Relaxed structures: Fm-3m Cu(111) on P-3m1 Sc2C(0001)

7 cells of Cu(111) on 4 of Sc2C(0001), with [3-1-2] along [11-20]; the film is strained by −0.5% and −0.5% in the plane and +0.3% along its normal. The learned potential PET-MAD placed the film on the substrate, for up to three pairs of terminations. DFT then relaxed up to 6 Å on each side of the interface, with the rest of the substrate held and the rest of the film rigid, and the same atoms of each slab alone.

The interface (C12Cu42Sc24), relaxed in r2SCAN+rVV10:
78
Lattice="6.6444 0 0 -3.3222 5.7543 0 0 0 40.32" pbc="T T F"
Sc 1.676 0.951 7.108
Sc 4.998 0.951 7.108
Sc 0.015 3.829 7.108
Sc 3.337 3.829 7.108
C -1.648 2.87 8.272
C 1.674 2.87 8.272
C -3.309 5.747 8.272
C 0.013 5.747 8.272
Sc 0.016 1.912 9.541
Sc 3.338 1.912 9.541
Sc -1.645 4.789 9.541
Sc 1.677 4.789 9.541
Sc 1.661 0.959 12.562
Sc 4.983 0.959 12.562
Sc 0 3.836 12.562
Sc 3.322 3.836 12.562
C 0 0 13.797
C 3.322 0 13.797
C -1.661 2.877 13.797
C 1.661 2.877 13.797
Sc 0 1.918 15.032
Sc 3.322 1.918 15.032
Sc -1.661 4.795 15.032
Sc 1.661 4.795 15.032
Sc 1.657 0.967 18.188
Sc 4.982 0.969 18.192
Sc -0.005 3.846 18.191
Sc 3.321 3.848 18.19
C -0.001 0.01 19.401
C 3.32 0.012 19.411
C -1.663 2.885 19.414
C 1.661 2.888 19.406
Sc 0.007 1.921 20.64
Sc 3.314 1.933 20.636
Sc -1.666 4.805 20.643
Sc 1.657 4.808 20.639
Cu 5.369 0.23 23.047
Cu 1.109 0.93 23.006
Cu 1.513 3.371 23.011
Cu 3.827 4.24 23.036
Cu -0.287 5.092 23.023
Cu -0.889 2.692 23.059
Cu 3.446 1.779 23.203
Cu -0.353 1.256 25.125
Cu 0.115 3.712 25.121
Cu 2.472 4.531 25.117
Cu -1.782 5.346 25.106
Cu 3.922 0.407 25.17
Cu 1.996 2.062 25.157
Cu 4.382 2.904 25.173
Cu 2.475 0.691 27.195
Cu 4.855 1.515 27.201
Cu 0.577 2.34 27.195
Cu 2.952 3.163 27.2
Cu -1.313 3.987 27.192
Cu 1.056 4.798 27.196
Cu -3.216 5.625 27.176
Cu 5.326 0.148 29.255
Cu 1.054 0.97 29.255
Cu 3.427 1.792 29.255
Cu -0.844 2.614 29.255
Cu 1.529 3.437 29.255
Cu 3.902 4.259 29.255
Cu -0.369 5.081 29.255
Cu 3.907 0.416 31.294
Cu -0.365 1.238 31.294
Cu 2.008 2.06 31.294
Cu 4.381 2.882 31.294
Cu 0.11 3.704 31.294
Cu 2.483 4.526 31.294
Cu -1.789 5.348 31.294
Cu 2.483 0.69 33.33
Cu 4.856 1.512 33.33
Cu 0.584 2.334 33.33
Cu 2.958 3.156 33.33
Cu -1.314 3.978 33.33
Cu 1.059 4.801 33.33
Cu -3.212 5.622 33.33

The strained slab of Fm-3m Cu(111) alone (Cu42), relaxed in r2SCAN+rVV10:
42
Lattice="6.6444 0 0 -3.3222 5.7543 0 0 0 24" pbc="T T F"
Cu 5.344 0.149 6.871
Cu 1.072 0.972 6.871
Cu 3.445 1.794 6.871
Cu -0.826 2.616 6.871
Cu 1.547 3.438 6.871
Cu 3.92 4.26 6.871
Cu -0.351 5.082 6.871
Cu 3.918 0.42 8.913
Cu -0.354 1.242 8.912
Cu 2.019 2.064 8.913
Cu 4.392 2.887 8.913
Cu 0.121 3.709 8.913
Cu 2.494 4.53 8.912
Cu -1.778 5.353 8.912
Cu 2.485 0.691 10.962
Cu 4.858 1.513 10.962
Cu 0.586 2.335 10.962
Cu 2.959 3.157 10.962
Cu -1.312 3.98 10.962
Cu 1.061 4.801 10.962
Cu -3.21 5.623 10.962
Cu 5.329 0.151 13.019
Cu 1.058 0.973 13.019
Cu 3.431 1.795 13.019
Cu -0.841 2.617 13.019
Cu 1.532 3.439 13.019
Cu 3.905 4.261 13.019
Cu -0.366 5.083 13.019
Cu 3.91 0.418 15.058
Cu -0.362 1.24 15.058
Cu 2.012 2.062 15.058
Cu 4.385 2.884 15.058
Cu 0.113 3.707 15.058
Cu 2.486 4.528 15.058
Cu -1.785 5.351 15.058
Cu 2.486 0.693 17.094
Cu 4.859 1.515 17.094
Cu 0.588 2.337 17.094
Cu 2.961 3.159 17.094
Cu -1.311 3.981 17.094
Cu 1.062 4.803 17.094
Cu -3.209 5.625 17.094
